Relaxed structures: Pd(111) on SrF2(110) (fluorite structure)

The metal film is strained to fit the substrate, and the learned potential PET-MAD placed it. DFT then relaxed the substrate's upper half and the film's two nearest planes, with the rest of the film rigid.

The substrate's slab alone (30 F and 15 Sr atoms), relaxed in r2SCAN+rVV10:
45
Lattice="4.0753 5.7633 0 -8.1506 5.7633 0 0 0 28.7653" pbc="T T F"
F -6.113 4.409 5.5
F -2.037 4.409 5.5
F 2.038 4.409 5.5
F -6.112 7.124 5.502
F -2.037 7.124 5.502
F 2.039 7.124 5.502
Sr -0.001 0.003 5.627
Sr -4.076 5.767 5.627
Sr -0.001 5.767 5.627
F -0.001 1.444 7.546
Sr -2.04 2.885 7.473
Sr 2.035 2.885 7.473
F -4.076 4.322 7.543
F -0.001 4.322 7.543
F -4.076 7.207 7.546
F -0.001 7.207 7.546
Sr -2.04 8.648 7.473
F -4.076 10.085 7.543
Sr 0 0 9.581
F -2.038 1.441 9.581
F -6.113 4.322 9.581
F -2.038 4.322 9.581
F 2.038 4.322 9.581
Sr -4.075 5.763 9.581
Sr 0 5.763 9.581
F -6.113 7.204 9.581
F -2.038 7.204 9.581
F 0.001 1.443 11.617
F -4.075 4.322 11.615
F 0 4.322 11.615
F -4.074 7.207 11.617
F 0.001 7.207 11.617
F -4.075 10.085 11.615
Sr -2.038 2.882 11.688
Sr 2.038 2.882 11.688
Sr -2.038 8.646 11.688
Sr -4.077 5.761 13.537
Sr -0.002 5.761 13.537
Sr 4.073 5.761 13.537
F -6.113 4.403 13.659
F -2.037 4.403 13.659
F 2.038 4.403 13.659
F -6.112 7.117 13.654
F -2.036 7.117 13.654
F 2.039 7.117 13.654

The strained film alone (44 Pd atoms), relaxed in r2SCAN+rVV10:
44
Lattice="4.0753 5.7633 0 -8.1506 5.7633 0 0 0 28.7653" pbc="T T F"
Pd -1.391 2.583 15.864
Pd 1.202 3.107 15.864
Pd -5.837 4.154 15.864
Pd -3.244 4.678 15.864
Pd -0.65 5.202 15.864
Pd 1.943 5.726 15.864
Pd -7.69 6.25 15.864
Pd -5.096 6.774 15.864
Pd -2.503 7.298 15.864
Pd 0.091 7.822 15.864
Pd -4.355 9.394 15.864
Pd -0.993 1.104 18.159
Pd -2.846 3.2 18.159
Pd -0.252 3.724 18.159
Pd 2.341 4.248 18.159
Pd -4.698 5.296 18.159
Pd -2.105 5.82 18.159
Pd 0.489 6.344 18.159
Pd -6.55 7.391 18.159
Pd -3.957 7.915 18.159
Pd -1.364 8.439 18.159
Pd -3.216 10.535 18.159
Pd 0.151 2.235 20.427
Pd -4.295 3.807 20.427
Pd -1.701 4.331 20.427
Pd 0.892 4.855 20.427
Pd 3.486 5.379 20.427
Pd -6.147 5.903 20.427
Pd -3.554 6.426 20.427
Pd -0.96 6.95 20.427
Pd 1.633 7.474 20.427
Pd -5.406 8.522 20.427
Pd -2.813 9.046 20.427
Pd -1.331 2.759 22.674
Pd 1.263 3.283 22.674
Pd -5.776 4.331 22.674
Pd -3.183 4.855 22.674
Pd -0.59 5.379 22.674
Pd 2.004 5.902 22.674
Pd -7.629 6.426 22.674
Pd -5.035 6.95 22.674
Pd -2.442 7.474 22.674
Pd 0.151 7.998 22.674
Pd -4.294 9.57 22.674
